Relaxed point defects in SmZnAsO (R-3m)

Each is one defect in a periodic cell, named by the atoms that it adds and removes. Nearby atoms may have rearranged, and its site needn't be the most stable one. Unless it was free, the lattice is the bulk crystal's, which may come from another functional.

Sm in place of one As atom (As13O14Sm15Zn14, charge +3, atomic moments summing to 0.5 μB), relaxed in r2SCAN:
56
Lattice="-10.0188 -3.4706 0 -8.0151 6.9413 0 -2.0038 -1.1569 -10.4514" pbc="T T T"
O -16.065 -0.032 -9.625
O -12.07 -0.026 -9.617
O -8.054 -0.033 -9.587
O -4.077 -0.036 -9.618
O -14.088 3.446 -9.6
O -10.073 3.455 -9.643
O -10.142 -3.533 -9.512
Sm -12.135 -2.3 -9.168
Sm -18.065 1.063 -9.188
Sm -8.056 -2.347 -9.072
Sm -14.055 1.123 -9.054
Sm -10.05 1.143 -9.071
Sm -6.066 1.148 -9.052
Sm -12.079 4.589 -9.085
As -11.949 2.285 -6.971
As -13.922 -1.468 -6.889
As -9.993 -1.128 -6.94
As -6.051 -1.101 -6.91
As -16.023 2.202 -6.941
As -8.175 2.592 -6.947
Sm -10.624 -3.798 -6.392
Zn -3.739 -0.488 -6.155
Zn -8.039 0.328 -6.176
Zn -13.928 3.363 -6.228
Zn -10.296 3.942 -6.176
Zn -12.105 -0.028 -6.07
Zn -5.959 3.25 -6.113
Zn -8.047 -2.285 -5.617
Zn -12.091 2.263 -4.37
Zn -8.134 2.345 -4.36
Zn -10.18 -1.171 -4.272
Zn -6.018 -1.133 -4.254
Zn -16.13 2.183 -4.321
Zn -4.073 2.227 -4.338
Zn -10.255 5.638 -4.181
As -10.15 -3.536 -3.61
As -8.112 -0.034 -3.608
As -14.129 3.444 -3.611
As -12.136 -0.014 -3.516
As -10.132 3.384 -3.481
As -6.083 3.383 -3.538
As -4.095 -0.014 -3.438
Sm -8.097 -2.353 -1.456
Sm -14.071 1.111 -1.49
Sm -10.092 1.15 -1.476
Sm -2.108 1.113 -1.465
Sm -12.092 4.589 -1.455
Sm -8.108 4.571 -1.49
Sm -6.076 1.122 -1.439
O -16.087 2.282 -0.969
O -10.086 -1.203 -0.948
O -6.142 -1.227 -0.874
O -12.092 2.273 -0.88
O -8.069 2.272 -0.899
O -4.079 2.285 -0.879
O -10.086 5.739 -0.886

Sm in place of one As atom (As13O14Sm15Zn14, charge +1, atomic moments summing to 0.6 μB), relaxed in r2SCAN:
56
Lattice="-10.0188 -3.4706 0 -8.0151 6.9413 0 -2.0038 -1.1569 -10.4514" pbc="T T T"
O -10.002 -3.386 -9.68
O -14.072 3.532 -9.651
O -3.957 0.04 -9.647
O -15.993 0.06 -9.63
O -12.019 0.096 -9.607
O -7.999 0.071 -9.582
O -10.021 3.605 -9.48
Sm -12.093 4.678 -9.163
Sm -8.014 -2.254 -9.07
Sm -12.014 -2.225 -9.111
Sm -5.974 1.21 -9.053
Sm -17.944 1.258 -9.117
Sm -14.048 1.215 -9.05
Sm -10.016 1.204 -9.013
As -14 -1.268 -6.961
As -12.159 2.323 -6.96
As -7.931 2.321 -6.951
As -9.985 -1.223 -6.939
As -5.708 -1.14 -6.939
As -16.22 2.36 -6.921
Zn -10.754 -3.712 -6.687
Sm -10.075 4.076 -6.356
Zn -12.081 -0.052 -6.271
Zn -7.784 -0.095 -6.247
Zn -15.935 0.05 -6.153
Zn -14.192 3.523 -6.172
Zn -3.476 -0.06 -6.112
Zn -9.959 1.205 -5.367
Zn -14.04 -1.11 -4.368
Zn -5.93 -1.045 -4.366
Zn -16.113 2.427 -4.391
Zn -10.006 -1.239 -4.331
Zn -2.04 -0.868 -4.27
Zn -12.093 2.451 -4.315
Zn -7.944 2.508 -4.297
As -12.006 0.087 -3.616
As -8.011 0.122 -3.631
As -14.086 3.586 -3.561
As -10.026 3.646 -3.54
As -5.959 3.6 -3.535
As -10.016 -3.421 -3.427
As -4.06 0.145 -3.39
Sm -8.028 -2.216 -1.507
Sm -13.998 1.23 -1.486
Sm -1.989 1.229 -1.501
Sm -10.016 1.272 -1.459
Sm -12.069 4.718 -1.507
Sm -5.994 1.265 -1.439
Sm -7.997 4.725 -1.431
O -6.033 -1.056 -0.901
O -10.003 -1.014 -0.928
O -16.008 2.367 -0.919
O -12.009 2.38 -0.905
O -8.016 2.42 -0.852
O -3.995 2.415 -0.874
O -10.034 5.818 -0.906

Sm in place of one As atom (As13O14Sm15Zn14, charge +5, atomic moments summing to 0.3 μB), loosely relaxed in r2SCAN:
56
Lattice="-10.0188 -3.4706 0 -8.0151 6.9413 0 -2.0038 -1.1569 -10.4514" pbc="T T T"
O -14.024 3.429 -9.678
O -10.081 -3.537 -9.605
O -11.995 -0.051 -9.628
O -3.973 -0.058 -9.617
O -16.017 -0.045 -9.629
O -8.027 -0.046 -9.623
O -10.04 3.523 -9.608
Sm -12.02 -2.318 -9.175
Sm -12.082 4.585 -9.163
Sm -8.049 -2.376 -9.112
Sm -17.985 1.102 -9.072
Sm -13.988 1.113 -9.112
Sm -10.003 1.142 -9.06
Sm -6.041 1.122 -9.068
As -6.204 -1.262 -7.044
As -13.984 -1.201 -6.982
As -10.062 -1.192 -6.995
As -15.884 2.127 -7.037
As -8.066 2.349 -7.004
As -11.93 2.463 -7.036
Zn -12.008 0.235 -6.232
Zn -13.976 3.405 -6.159
Zn -9.247 -3.264 -6.053
Zn -8.099 0.054 -6.146
Zn -4.673 0.135 -6.097
Zn -6.039 3.345 -6.12
Zn -9.969 3.614 -6.107
Sm -12.002 -2.625 -5.423
Zn -6.134 -1.369 -4.406
Zn -15.893 2.128 -4.389
Zn -12.039 2.307 -4.433
Zn -8.021 2.252 -4.446
Zn -4.155 2.362 -4.158
Zn -9.876 -1.097 -4.102
As -12.03 -0.064 -3.658
As -4.095 -0.088 -3.655
As -9.918 -3.548 -3.635
As -10.015 3.33 -3.595
As -7.913 0.002 -3.541
As -14.023 3.359 -3.543
As -6.112 3.412 -3.504
Zn -10.021 5.629 -3.465
Sm -8 -2.38 -1.467
Sm -14.025 1.106 -1.461
Sm -9.983 1.143 -1.476
Sm -12.112 4.512 -1.486
Sm -6.025 1.112 -1.434
Sm -2.012 1.185 -1.441
Sm -7.945 4.562 -1.416
O -10.044 5.768 -1.09
O -10.025 -1.191 -0.975
O -6.039 -1.23 -0.922
O -12.008 2.237 -0.933
O -3.993 2.249 -0.913
O -16.001 2.257 -0.903
O -8.003 2.299 -0.884

Sm in place of one As atom (As13O14Sm15Zn14, charge -1, atomic moments summing to 0.5 μB), loosely relaxed in r2SCAN:
56
Lattice="-10.0188 -3.4706 0 -8.0151 6.9413 0 -2.0038 -1.1569 -10.4514" pbc="T T T"
O -9.948 -3.395 -9.66
O -4.153 0.175 -9.657
O -15.891 0.03 -9.638
O -12.006 0.018 -9.556
O -8.011 0.045 -9.587
O -9.658 3.358 -9.58
O -14.164 3.484 -9.6
Sm -17.693 1.266 -9.155
Sm -12.059 -2.393 -9.019
Sm -8.076 -2.236 -9.018
Sm -9.985 1.122 -9.026
Sm -13.951 1.172 -9.005
Sm -6.054 1.246 -9.043
Sm -12.463 4.872 -9.005
Sm -10.112 4.644 -7.627
As -13.995 -1.206 -6.915
As -10.119 -1.223 -6.912
As -6.178 -0.981 -6.889
As -15.953 2.351 -6.925
As -11.981 2.48 -6.887
As -8.063 2.534 -6.885
Zn -10.318 -3.808 -6.403
Zn -3.771 -0.24 -6.395
Zn -12.048 0.062 -6.15
Zn -8.208 0.125 -6.151
Zn -15.952 0.022 -6.117
Zn -14.049 3.622 -6.129
Zn -10.009 3.147 -5.503
Zn -10.029 5.659 -4.679
Zn -10.009 -1.279 -4.364
Zn -16.085 2.367 -4.352
Zn -5.959 -1.058 -4.341
Zn -3.995 2.233 -4.345
Zn -7.943 2.32 -4.185
Zn -12.037 2.288 -4.14
As -14.028 3.523 -3.562
As -10.083 -3.533 -3.505
As -11.992 -0.035 -3.536
As -8.033 -0.009 -3.546
As -3.928 -0.039 -3.525
As -5.96 3.512 -3.521
As -9.98 3.461 -3.205
Sm -8.022 -2.276 -1.5
Sm -2.011 1.148 -1.482
Sm -13.949 1.163 -1.523
Sm -5.99 1.181 -1.472
Sm -12.051 4.672 -1.453
Sm -9.994 1.135 -1.384
Sm -7.962 4.693 -1.35
O -15.888 2.366 -0.955
O -10.028 -1.19 -0.873
O -6.024 -1.09 -0.899
O -11.99 2.323 -0.854
O -7.997 2.279 -0.853
O -4.063 2.376 -0.906
O -10.042 5.783 -0.803

Sm in place of one As atom (As13O14Sm15Zn14, charge -3, atomic moments summing to 0.6 μB), loosely relaxed in r2SCAN:
56
Lattice="-10.0188 -3.4706 0 -8.0151 6.9413 0 -2.0038 -1.1569 -10.4514" pbc="T T T"
O -9.878 -3.322 -9.682
O -4.129 0.342 -9.689
O -15.92 0.05 -9.614
O -12.026 0.041 -9.557
O -8.061 0.059 -9.57
O -9.511 3.226 -9.596
O -14.145 3.389 -9.578
Sm -4.496 -1.86 -9.095
Sm -17.728 1.344 -9.139
Sm -6.106 1.252 -9.057
Sm -12.014 -2.445 -9.025
Sm -7.977 -2.219 -9.028
Sm -10.011 1.069 -9.012
Sm -13.971 1.159 -8.994
Sm -10.154 4.451 -7.708
As -13.996 -1.22 -6.902
As -10.09 -1.245 -6.902
As -15.976 2.367 -6.909
As -6.139 -0.949 -6.839
As -12 2.417 -6.825
As -8.067 2.509 -6.82
Zn -10.45 -3.866 -6.575
Zn -3.641 -0.267 -6.531
Zn -12.038 0.024 -6.158
Zn -14.042 3.627 -6.156
Zn -15.948 0.032 -6.108
Zn -8.193 0.115 -6.129
Zn -10.017 3.195 -5.447
Zn -10.056 5.647 -4.694
Zn -10.016 -1.291 -4.365
Zn -16.1 2.38 -4.363
Zn -5.943 -1.041 -4.331
Zn -4.017 2.22 -4.349
Zn -12.035 2.285 -4.131
Zn -7.956 2.329 -4.142
As -14.027 3.529 -3.563
As -10.107 -3.544 -3.508
As -12.007 -0.041 -3.526
As -8.04 -0.011 -3.53
As -3.919 -0.035 -3.495
As -5.967 3.522 -3.502
As -9.981 3.461 -3.14
Sm -8.021 -2.265 -1.503
Sm -13.963 1.183 -1.499
Sm -5.983 1.168 -1.456
Sm -2.007 1.174 -1.496
Sm -10.001 1.131 -1.375
Sm -12.04 4.687 -1.415
Sm -7.967 4.736 -1.304
O -15.874 2.39 -0.956
O -10.003 -1.183 -0.894
O -6.017 -1.1 -0.918
O -8.007 2.224 -0.851
O -12.006 2.29 -0.853
O -4.114 2.429 -0.91
O -10.028 5.777 -0.831

Sm in place of one As atom (As13O14Sm15Zn14, charge -5, atomic moments summing to 0.6 μB), loosely relaxed in r2SCAN:
56
Lattice="-10.0188 -3.4706 0 -8.0151 6.9413 0 -2.0038 -1.1569 -10.4514" pbc="T T T"
O -9.865 -3.295 -9.686
O -4.104 0.386 -9.682
O -15.878 0.004 -9.613
O -9.311 3.159 -9.604
O -14.146 3.35 -9.556
O -12.039 0.022 -9.544
O -8.116 0.083 -9.543
Sm -4.522 -1.824 -9.17
Sm -17.678 1.397 -9.157
Sm -6.135 1.206 -9.064
Sm -11.996 -2.453 -9.044
Sm -7.933 -2.186 -9.042
Sm -13.977 1.131 -8.982
Sm -10.039 1.091 -8.979
Sm -10.174 4.444 -7.72
As -10.068 -1.275 -6.9
As -14.035 -1.236 -6.888
As -15.972 2.384 -6.903
As -6.096 -0.972 -6.833
As -11.979 2.345 -6.814
As -8.081 2.481 -6.781
Zn -10.516 -3.869 -6.6
Zn -3.568 -0.256 -6.601
Zn -12.043 -0.021 -6.199
Zn -13.994 3.593 -6.184
Zn -15.972 0.051 -6.111
Zn -8.162 0.091 -6.139
Zn -10.046 3.24 -5.437
Zn -10.083 5.662 -4.693
Zn -10.026 -1.292 -4.365
Zn -4.043 2.241 -4.351
Zn -16.115 2.401 -4.369
Zn -5.953 -1.047 -4.337
Zn -12.032 2.284 -4.129
Zn -7.978 2.336 -4.144
As -14.03 3.534 -3.567
As -10.129 -3.544 -3.498
As -12.018 -0.047 -3.524
As -8.05 -0.009 -3.529
As -3.938 -0.022 -3.501
As -5.987 3.534 -3.486
As -9.994 3.477 -3.116
Sm -8.054 -2.262 -1.504
Sm -13.947 1.202 -1.482
Sm -2.065 1.152 -1.469
Sm -9.999 1.143 -1.365
Sm -5.948 1.146 -1.409
Sm -12.059 4.751 -1.386
Sm -7.932 4.753 -1.241
O -15.848 2.419 -0.989
O -10.016 -1.16 -0.909
O -6.085 -1.125 -0.949
O -4.133 2.482 -0.928
O -9.997 5.733 -0.85
O -8.03 2.224 -0.837
O -11.994 2.287 -0.843

Sm in place of one Zn atom (As14O14Sm15Zn13, charge +1), loosely relaxed in r2SCAN:
56
Lattice="-10.0188 -3.4706 0 -8.0151 6.9413 0 -2.0038 -1.1569 -10.4514" pbc="T T T"
O -16.031 0.004 -9.56
O -12.027 -0.022 -9.551
O -4.011 -0.004 -9.56
O -14.009 3.478 -9.558
O -10.024 3.488 -9.558
O -10.008 -3.466 -9.545
O -8.035 0.009 -9.548
Sm -12.028 4.625 -9.056
Sm -12.011 -2.324 -8.991
Sm -8.011 -2.304 -8.977
Sm -14.023 1.149 -8.993
Sm -18.015 1.152 -8.996
Sm -10.033 1.151 -8.973
Sm -6.031 1.153 -8.986
As -10.028 5.761 -6.951
As -14.035 -1.151 -6.933
As -6.022 -1.176 -6.937
As -10.023 -1.147 -6.924
As -16.007 2.31 -6.925
As -12.033 2.295 -6.934
As -7.986 2.293 -6.93
Zn -9.941 -3.427 -6.141
Zn -12.033 -0.01 -6.112
Zn -8.011 -0.009 -6.115
Zn -4.087 0.042 -6.138
Zn -10.005 3.361 -6.14
Zn -14.001 3.476 -6.117
Zn -6.012 3.484 -6.115
Zn -6.105 -1.199 -4.339
Zn -14.064 -1.08 -4.332
Zn -10.038 -1.07 -4.335
Zn -15.934 2.306 -4.34
Zn -12.053 2.257 -4.337
Zn -7.925 2.268 -4.34
Sm -10.036 5.783 -4.222
As -9.807 -3.349 -3.459
As -12.056 -0.019 -3.483
As -8.034 0.002 -3.486
As -4.243 0.127 -3.46
As -9.992 3.224 -3.465
As -13.973 3.475 -3.487
As -6.021 3.519 -3.481
Sm -7.982 -2.299 -1.39
Sm -10.022 1.131 -1.397
Sm -14.024 1.162 -1.406
Sm -6.047 1.183 -1.386
Sm -2.019 1.211 -1.382
Sm -12.065 4.597 -1.372
Sm -7.972 4.613 -1.381
O -10.027 5.783 -0.95
O -10.022 -1.171 -0.829
O -5.995 -1.151 -0.819
O -16.019 2.313 -0.829
O -12.023 2.306 -0.83
O -8.029 2.327 -0.817
O -4.013 2.32 -0.824

Zn in place of one O atom (As14O13Sm14Zn15, charge +2), loosely relaxed in r2SCAN:
56
Lattice="-10.0188 -3.4706 0 -8.0151 6.9413 0 -2.0038 -1.1569 -10.4514" pbc="T T T"
O -4.002 -0.021 -9.613
O -14.019 3.48 -9.602
O -10.052 3.487 -9.614
O -10.056 -3.476 -9.538
O -16.017 -0.007 -9.525
O -7.994 -0.029 -9.532
O -12.007 0.054 -9.536
Sm -12.011 -2.283 -8.973
Sm -8.037 -2.316 -8.952
Sm -14.017 1.144 -8.957
Sm -10.009 1.149 -8.956
Sm -6.026 1.145 -8.955
Sm -18.009 1.157 -8.972
Sm -12.037 4.621 -9.039
As -10.034 5.772 -7.03
As -14.009 -1.173 -6.894
As -10.015 -1.157 -6.885
As -6.005 -1.171 -6.904
As -16.045 2.302 -6.887
As -12.024 2.337 -6.912
As -8.022 2.308 -6.888
Zn -10.028 -3.459 -6.143
Zn -12.008 0.028 -6.131
Zn -8.003 -0.005 -6.083
Zn -4.015 -0.008 -6.136
Zn -14.043 3.468 -6.131
Zn -10.011 3.475 -6.133
Zn -5.999 3.451 -6.135
Zn -10.024 5.785 -4.641
Zn -13.914 -1.161 -4.316
Zn -6.019 -1.161 -4.3
Zn -10.022 -1.149 -4.285
Zn -16.083 2.236 -4.312
Zn -7.993 2.314 -4.291
Zn -12.06 2.41 -4.322
As -10.07 -3.494 -3.473
As -8.01 0.01 -3.484
As -3.95 -0.03 -3.474
As -11.984 0.112 -3.512
As -5.927 3.398 -3.514
As -14.12 3.459 -3.521
As -10.015 3.544 -3.473
Zn -10.03 5.769 -2.172
Sm -8.085 -2.304 -1.38
Sm -12.025 -1.961 -1.419
Sm -5.983 1.088 -1.378
Sm -14.005 1.157 -1.385
Sm -9.969 1.223 -1.383
Sm -12.337 4.452 -1.41
Sm -7.719 4.467 -1.414
O -6.11 -1.194 -0.806
O -9.999 -1.05 -0.82
O -15.953 2.308 -0.82
O -12.037 2.26 -0.811
O -7.929 2.257 -0.812
O -4.045 2.359 -0.812

Zn in place of one O atom (As14O13Sm14Zn15, charge -2), relaxed in r2SCAN:
56
Lattice="-10.0188 -3.4706 0 -8.0151 6.9413 0 -2.0038 -1.1569 -10.4514" pbc="T T T"
O -10.056 -3.454 -9.575
O -16.021 -0.016 -9.584
O -11.999 -0.017 -9.572
O -8.009 -0.007 -9.585
O -4.009 0.175 -9.582
O -14.257 3.369 -9.574
O -9.779 3.384 -9.572
Sm -12.03 4.651 -9.12
Sm -12.015 -2.299 -9.005
Sm -8.053 -2.301 -9.014
Sm -14.003 1.143 -9.021
Sm -17.991 1.177 -9.001
Sm -10.034 1.157 -9.021
Sm -6.042 1.152 -9.023
As -14.019 -1.161 -6.952
As -5.993 -1.177 -7.007
As -16.04 2.309 -6.951
As -12.014 2.347 -7.029
As -10.028 5.765 -6.975
As -10.01 -1.143 -6.95
As -7.996 2.295 -6.929
Zn -12.02 0.047 -6.186
Zn -14.03 3.469 -6.192
Zn -5.994 3.469 -6.152
Zn -10.027 -3.451 -6.116
Zn -7.982 -0.014 -6.136
Zn -4.015 -0.002 -6.125
Zn -9.998 3.455 -6.119
Zn -13.984 -1.199 -4.355
Zn -6.002 -1.142 -4.364
Zn -16.112 2.287 -4.362
Zn -12.027 2.39 -4.391
Zn -10.035 5.773 -4.391
Zn -10.021 -1.178 -4.334
Zn -8.05 2.307 -4.325
As -12.008 0.079 -3.614
As -5.972 3.429 -3.583
As -14.104 3.465 -3.623
As -10.076 -3.484 -3.519
As -8.015 -0.003 -3.541
As -3.986 -0.029 -3.532
As -10.034 3.52 -3.505
Sm -14.02 1.15 -1.454
Sm -8.115 -2.321 -1.427
Sm -12.016 -1.963 -1.41
Sm -5.954 1.082 -1.436
Sm -9.977 1.25 -1.429
Sm -12.362 4.435 -1.39
Sm -7.664 4.445 -1.385
Zn -10.016 5.751 -1.35
O -6.171 -1.158 -0.866
O -9.968 -1.025 -0.868
O -12.057 2.194 -0.872
O -7.934 2.192 -0.868
O -15.893 2.372 -0.862
O -4.073 2.388 -0.881

Zn in place of one O atom (As14O13Sm14Zn15, charge -4), relaxed in r2SCAN:
56
Lattice="-10.0188 -3.4706 0 -8.0151 6.9413 0 -2.0038 -1.1569 -10.4514" pbc="T T T"
O -3.973 0.154 -9.567
O -14.277 3.376 -9.558
O -10.079 -3.449 -9.548
O -7.98 -0.108 -9.526
O -15.897 0.031 -9.516
O -11.985 -0.006 -9.543
O -9.995 3.542 -9.418
Sm -12.013 4.653 -9.155
Sm -9.94 1.239 -9.051
Sm -12.018 -2.29 -9
Sm -8.084 -2.338 -9.003
Sm -17.985 1.056 -9.023
Sm -13.953 1.161 -9.015
Sm -6.114 1.194 -9.049
As -5.993 -1.167 -6.998
As -11.998 2.349 -6.988
As -14.015 -1.155 -6.94
As -10.009 -1.113 -6.945
As -16.052 2.308 -6.928
As -8.001 2.314 -6.902
As -10.003 5.793 -6.929
Zn -12.022 0.054 -6.156
Zn -14.025 3.47 -6.184
Zn -10.01 -3.419 -6.076
Zn -7.975 -0.007 -6.127
Zn -4.015 0.001 -6.117
Zn -10.005 3.49 -6.082
Zn -5.981 3.474 -6.142
Zn -6.02 -1.154 -4.374
Zn -12.018 2.385 -4.351
Zn -10.05 5.816 -4.369
Zn -13.981 -1.21 -4.344
Zn -10.017 -1.184 -4.331
Zn -16.114 2.275 -4.333
Zn -8.071 2.317 -4.295
As -12.012 0.063 -3.577
As -14.108 3.45 -3.607
As -5.975 3.412 -3.579
As -10.064 -3.487 -3.479
As -8.02 0.006 -3.537
As -4.023 -0.023 -3.521
As -10.035 3.549 -3.47
Sm -8.113 -2.292 -1.393
Sm -11.959 -2.048 -1.406
Sm -14.09 1.082 -1.368
Sm -5.94 1.187 -1.36
Sm -10.012 1.277 -1.393
Sm -12.384 4.435 -1.367
Zn -9.955 5.616 -1.362
Sm -7.576 4.396 -1.299
O -6.175 -1.145 -0.851
O -9.969 -1.007 -0.854
O -7.993 2.122 -0.878
O -12.091 2.183 -0.867
O -3.948 2.278 -0.881
O -15.859 2.467 -0.865

Zn in place of one O atom (As14O13Sm14Zn15, charge +1, atomic moments summing to 0.5 μB), loosely relaxed in r2SCAN:
56
Lattice="-10.0188 -3.4706 0 -8.0151 6.9413 0 -2.0038 -1.1569 -10.4514" pbc="T T T"
O -3.992 -0.005 -9.618
O -13.992 3.482 -9.579
O -10.059 3.485 -9.622
O -10.072 -3.458 -9.535
O -16.025 -0.048 -9.521
O -11.976 0.036 -9.532
O -7.987 0.002 -9.535
Sm -12.028 4.631 -9.066
Sm -12.01 -2.286 -8.979
Sm -8.045 -2.33 -8.967
Sm -14.02 1.148 -8.968
Sm -6.017 1.145 -8.976
Sm -17.991 1.166 -8.994
Sm -9.997 1.158 -8.966
As -10.019 5.774 -7.008
As -14.006 -1.168 -6.891
As -10.003 -1.154 -6.896
As -5.99 -1.17 -6.918
As -16.049 2.301 -6.921
As -12.013 2.336 -6.92
As -8.017 2.314 -6.889
Zn -10.013 -3.451 -6.122
Zn -11.999 0.026 -6.127
Zn -7.986 -0.001 -6.092
Zn -4.001 -0.009 -6.127
Zn -14.041 3.466 -6.143
Zn -10.006 3.482 -6.119
Zn -5.997 3.457 -6.131
Zn -10.012 5.786 -4.58
Zn -13.927 -1.163 -4.303
Zn -10.011 -1.153 -4.29
Zn -6.011 -1.164 -4.307
Zn -16.111 2.242 -4.331
Zn -8.011 2.313 -4.288
Zn -12.059 2.414 -4.322
As -14.14 3.448 -3.566
As -10.072 -3.489 -3.476
As -8.001 0.008 -3.496
As -3.961 -0.028 -3.466
As -11.983 0.11 -3.521
As -5.944 3.411 -3.525
As -10.033 3.539 -3.453
Zn -10.158 5.732 -2.049
Sm -8.033 -2.327 -1.374
Sm -11.998 -1.969 -1.432
Sm -5.969 1.128 -1.383
Sm -14.017 1.199 -1.374
Sm -9.948 1.204 -1.385
Sm -7.745 4.477 -1.436
Sm -12.442 4.38 -1.346
O -9.978 -1.065 -0.83
O -6.123 -1.1 -0.809
O -11.971 2.193 -0.805
O -16.004 2.287 -0.832
O -7.929 2.265 -0.82
O -4.025 2.37 -0.835

Zn in place of one O atom (As14O13Sm14Zn15, charge -1, atomic moments summing to 0.5 μB), relaxed in r2SCAN:
56
Lattice="-10.0188 -3.4706 0 -8.0151 6.9413 0 -2.0038 -1.1569 -10.4514" pbc="T T T"
O -10.054 -3.476 -9.571
O -16.035 -0.027 -9.574
O -11.983 0.007 -9.567
O -7.999 -0.005 -9.574
O -3.984 0.123 -9.589
O -14.165 3.394 -9.576
O -9.944 3.458 -9.618
Sm -12.053 4.649 -9.162
Sm -11.996 -2.292 -8.984
Sm -8.058 -2.315 -8.99
Sm -14.014 1.131 -8.993
Sm -18.023 1.158 -9.009
Sm -10.021 1.171 -9.016
Sm -6.032 1.156 -9.006
As -5.979 -1.17 -6.971
As -9.999 -1.143 -6.951
As -16.041 2.297 -6.981
As -12.01 2.345 -7.014
As -10.02 5.759 -6.974
As -14.009 -1.179 -6.921
As -7.998 2.296 -6.948
Zn -12.008 0.043 -6.184
Zn -14.035 3.463 -6.196
Zn -5.994 3.464 -6.16
Zn -10.008 -3.451 -6.129
Zn -7.977 -0.012 -6.132
Zn -3.988 -0.02 -6.105
Zn -9.993 3.449 -6.122
Zn -16.105 2.278 -4.39
Zn -12.03 2.399 -4.388
Zn -9.997 5.763 -4.432
Zn -13.96 -1.206 -4.318
Zn -10.007 -1.17 -4.333
Zn -5.977 -1.149 -4.329
Zn -8.047 2.297 -4.333
As -11.994 0.094 -3.612
As -14.112 3.447 -3.623
As -5.972 3.42 -3.581
As -10.051 -3.478 -3.535
As -7.996 -0.004 -3.537
As -3.935 -0.048 -3.451
As -10.027 3.51 -3.5
Zn -10.167 5.824 -1.558
Sm -7.754 4.495 -1.456
Sm -8.085 -2.333 -1.426
Sm -11.983 -1.891 -1.403
Sm -14.03 1.143 -1.443
Sm -5.967 1.098 -1.418
Sm -9.968 1.231 -1.423
Sm -12.431 4.373 -1.379
O -7.938 2.244 -0.863
O -15.95 2.325 -0.865
O -4.078 2.38 -0.866
O -6.166 -1.143 -0.84
O -9.933 -1.036 -0.847
O -12.028 2.192 -0.839

Zn in place of one O atom (As14O13Sm14Zn15, charge -3, atomic moments summing to 0.5 μB), relaxed in r2SCAN:
56
Lattice="-10.0188 -3.4706 0 -8.0151 6.9413 0 -2.0038 -1.1569 -10.4514" pbc="T T T"
O -10.065 -3.455 -9.566
O -15.964 -0.003 -9.558
O -11.996 -0.01 -9.563
O -7.994 -0.045 -9.562
O -3.981 0.162 -9.585
O -14.285 3.362 -9.574
O -9.906 3.477 -9.497
Sm -12.003 4.636 -9.147
Sm -12.015 -2.294 -9.011
Sm -8.069 -2.312 -9.018
Sm -17.989 1.128 -9.023
Sm -13.985 1.15 -9.029
Sm -10.004 1.192 -9.049
Sm -6.057 1.155 -9.047
As -14.018 -1.16 -6.959
As -5.991 -1.175 -7.013
As -10.011 -1.127 -6.958
As -16.049 2.308 -6.953
As -12.008 2.348 -7.017
As -10.02 5.781 -6.961
As -8.005 2.306 -6.94
Zn -12.023 0.049 -6.181
Zn -14.031 3.467 -6.196
Zn -5.992 3.468 -6.168
Zn -10.022 -3.436 -6.114
Zn -7.976 -0.008 -6.148
Zn -4.018 0 -6.125
Zn -10.003 3.481 -6.112
Zn -13.984 -1.204 -4.364
Zn -6.014 -1.15 -4.38
Zn -16.115 2.279 -4.365
Zn -12.025 2.389 -4.384
Zn -10.045 5.806 -4.384
Zn -10.018 -1.175 -4.34
Zn -8.069 2.317 -4.329
As -8.015 0.01 -3.555
As -12.013 0.072 -3.605
As -5.978 3.417 -3.605
As -14.11 3.455 -3.625
As -10.065 -3.481 -3.515
As -4.011 -0.023 -3.535
As -10.038 3.539 -3.499
Sm -8.11 -2.296 -1.421
Sm -11.975 -2.026 -1.424
Sm -14.072 1.102 -1.418
Sm -5.941 1.153 -1.405
Sm -10.004 1.266 -1.422
Sm -12.381 4.431 -1.383
Sm -7.607 4.415 -1.351
Zn -9.979 5.652 -1.363
O -6.175 -1.139 -0.867
O -9.965 -1.013 -0.87
O -7.978 2.147 -0.88
O -12.088 2.18 -0.88
O -3.981 2.317 -0.889
O -15.875 2.442 -0.869

Zn in place of one As atom (As13O14Sm14Zn15, charge +1), loosely relaxed in r2SCAN:
56
Lattice="-10.0188 -3.4706 0 -8.0151 6.9413 0 -2.0038 -1.1569 -10.4514" pbc="T T T"
O -9.967 -3.447 -9.636
O -16.012 0.003 -9.591
O -12.026 0.028 -9.591
O -8.006 -0.002 -9.574
O -4.032 0.034 -9.622
O -10.022 3.444 -9.622
O -14.023 3.471 -9.593
Sm -12.005 -2.343 -9.098
Sm -18.05 1.174 -9.092
Sm -11.987 4.654 -9.092
Sm -7.99 -2.316 -9.043
Sm -14.021 1.167 -9.046
Sm -10.022 1.157 -9.036
Sm -6.011 1.172 -9.038
Zn -9.989 5.815 -7.039
As -13.949 -1.215 -6.923
As -10.048 -1.211 -6.938
As -5.952 -1.111 -6.919
As -16.061 2.239 -6.934
As -11.991 2.391 -6.92
As -8.083 2.374 -6.925
Zn -12.002 0.037 -6.103
Zn -8.036 0.015 -6.111
Zn -5.993 3.384 -6.119
Zn -14.058 3.492 -6.133
Zn -9.907 -3.445 -5.986
Zn -3.99 -0.001 -5.962
Zn -10.028 3.515 -5.977
Zn -10.074 5.75 -4.529
Zn -14.023 -1.167 -4.302
Zn -10.034 -1.158 -4.296
Zn -6.021 -1.147 -4.306
Zn -16.026 2.287 -4.301
Zn -12.028 2.323 -4.308
Zn -8.039 2.316 -4.308
As -10.068 -3.491 -3.53
As -12.028 0.021 -3.52
As -8.026 0.007 -3.534
As -4.003 -0.006 -3.462
As -14.038 3.481 -3.533
As -10.029 3.489 -3.457
As -6.012 3.453 -3.524
Sm -7.995 -2.303 -1.461
Sm -2.02 1.172 -1.463
Sm -8.023 4.614 -1.462
Sm -14.017 1.162 -1.442
Sm -10.023 1.166 -1.438
Sm -6.013 1.159 -1.424
Sm -12.02 4.637 -1.442
O -10.013 -1.164 -0.914
O -6.007 -1.152 -0.876
O -16.036 2.314 -0.907
O -12.028 2.312 -0.871
O -8.001 2.288 -0.874
O -4.027 2.332 -0.873
O -10.011 5.796 -0.889
